Relaxed structures: Fm-3m Al(110) on P4/nmm LaOF(101)

5 cells of Al(110) on 2 of LaOF(101), with [001] along [010]; the film is strained by +2.0% and +0.6% in the plane and −0.8% along its normal. The learned potential PET-MAD placed the film on the substrate, for up to three pairs of terminations. DFT then relaxed up to 6 Å on each side of the interface, with the rest of the substrate held and the rest of the film rigid, and the same atoms of each slab alone.

The interface (Al45F24La24O24), relaxed in r2SCAN+rVV10:
117
Lattice="4.0587 0 0 0 14.1534 0 0 0 44.8" pbc="T T F"
O 2.03 1.323 6.676
F 0.004 4.91 6.692
O 2.03 8.399 6.676
F 0.004 11.986 6.692
La 0.003 0.354 7.359
La 0.003 7.431 7.359
La 2.028 3.521 7.566
La 2.028 10.597 7.566
O 0.001 2.499 8.316
F 2.031 6.055 8.348
O 0.001 9.575 8.316
F 2.031 13.132 8.348
F 0.003 0.146 9.92
O 2.029 3.666 9.935
F 0.003 7.223 9.92
O 2.029 10.742 9.935
La 0 2.652 10.67
La 0 9.729 10.67
La 2.026 5.861 10.889
La 2.026 12.938 10.889
F 2.029 1.304 11.617
O 0 4.842 11.617
F 2.029 8.381 11.617
O 0 11.919 11.617
F 0 2.468 13.279
O 2.029 6.006 13.279
F 0 9.544 13.279
O 2.029 13.083 13.279
La 0 4.979 13.999
La 0 12.055 13.999
La 2.029 1.121 14.222
La 2.029 8.198 14.222
O 0 0.093 14.941
F 2.029 3.632 14.941
O 0 7.17 14.941
F 2.029 10.708 14.941
O 2.029 1.257 16.604
F 0 4.796 16.604
O 2.029 8.334 16.604
F 0 11.872 16.604
La 0 0.23 17.323
La 0 7.306 17.323
La 2.029 3.449 17.547
La 2.029 10.525 17.547
O 0 2.421 18.266
F 2.029 5.96 18.266
O 0 9.498 18.266
F 2.029 13.036 18.266
F 0 0.047 19.929
O 2.029 3.585 19.929
F 0 7.123 19.929
O 2.029 10.662 19.929
La 0 2.553 20.622
La 4.058 9.6 20.674
La 2.029 5.816 20.856
La 2.029 12.84 20.895
F 2.029 8.305 21.541
F 2.029 1.195 21.576
O 0 4.763 21.559
O 0 11.804 21.678
F 0 2.226 23.129
O 2.029 6.061 23.224
F 0 9.053 23.258
O 2.029 13.121 23.301
La 4.058 4.819 23.878
La 4.058 11.969 24.018
La 2.028 1.119 24.154
F 2.029 10.541 24.229
F 2.029 3.514 24.261
La 2.029 8.068 24.34
O 4.058 0.207 25.099
O 4.058 6.794 25.174
Al 4.058 0.482 26.883
Al 4.058 6.425 26.926
Al 4.057 3.474 27.107
Al 4.058 9.277 27.19
Al 4.058 11.929 27.363
Al 2.028 2 28.215
Al 2.028 4.952 28.289
Al 2.028 7.75 28.314
Al 2.028 13.422 28.4
Al 2.028 10.57 28.583
Al 4.057 0.703 29.826
Al 4.058 3.5 29.829
Al 4.058 6.321 29.82
Al 4.058 9.123 29.933
Al 4.058 12.039 30.014
Al 2.028 2.121 31.246
Al 2.028 4.902 31.242
Al 2.028 7.72 31.27
Al 2.028 10.571 31.333
Al 2.028 13.461 31.307
Al 4.057 0.681 32.733
Al 4.057 3.512 32.733
Al 4.057 6.343 32.733
Al 4.057 9.173 32.733
Al 4.057 12.004 32.733
Al 2.026 2.094 34.159
Al 2.026 4.925 34.159
Al 2.026 7.756 34.159
Al 2.026 10.586 34.159
Al 2.026 13.417 34.159
Al 4.057 0.678 35.509
Al 4.057 3.509 35.509
Al 4.057 6.339 35.509
Al 4.057 9.17 35.509
Al 4.057 12.001 35.509
Al 2.027 2.085 36.979
Al 2.027 4.916 36.979
Al 2.027 7.746 36.979
Al 2.027 10.577 36.979
Al 2.027 13.408 36.979
Al 4.057 0.668 38.259
Al 4.057 3.498 38.259
Al 4.057 6.329 38.259
Al 4.057 9.16 38.259
Al 4.057 11.99 38.259

The strained slab of Fm-3m Al(110) alone (Al45), relaxed in r2SCAN+rVV10:
45
Lattice="4.0587 0 0 0 14.1534 0 0 0 25.6" pbc="T T F"
Al 0.001 0.698 7.151
Al 0.001 3.529 7.151
Al 0.001 6.359 7.151
Al 0.001 9.19 7.151
Al 0.001 12.021 7.151
Al 2.03 2.114 8.46
Al 2.03 4.945 8.46
Al 2.03 7.775 8.46
Al 2.03 10.606 8.46
Al 2.03 13.437 8.46
Al 0.001 0.7 9.946
Al 0.001 3.531 9.946
Al 0.001 6.361 9.946
Al 0.001 9.192 9.946
Al 0.001 12.023 9.946
Al 2.03 2.116 11.344
Al 2.03 4.947 11.344
Al 2.03 7.778 11.344
Al 2.03 10.608 11.344
Al 2.03 13.439 11.344
Al 0.001 0.704 12.794
Al 0.001 3.535 12.794
Al 0.001 6.365 12.794
Al 0.001 9.196 12.794
Al 0.001 12.027 12.794
Al 2.029 2.117 14.22
Al 2.029 4.948 14.22
Al 2.029 7.778 14.22
Al 2.029 10.609 14.22
Al 2.029 13.44 14.22
Al 0 0.701 15.569
Al 0 3.531 15.569
Al 0 6.362 15.569
Al 0 9.193 15.569
Al 0 12.023 15.569
Al 2.03 2.107 17.039
Al 2.03 4.938 17.039
Al 2.03 7.769 17.039
Al 2.03 10.6 17.039
Al 2.03 13.43 17.039
Al 0.001 0.69 18.319
Al 0.001 3.521 18.319
Al 0.001 6.351 18.319
Al 0.001 9.182 18.319
Al 0.001 12.013 18.319
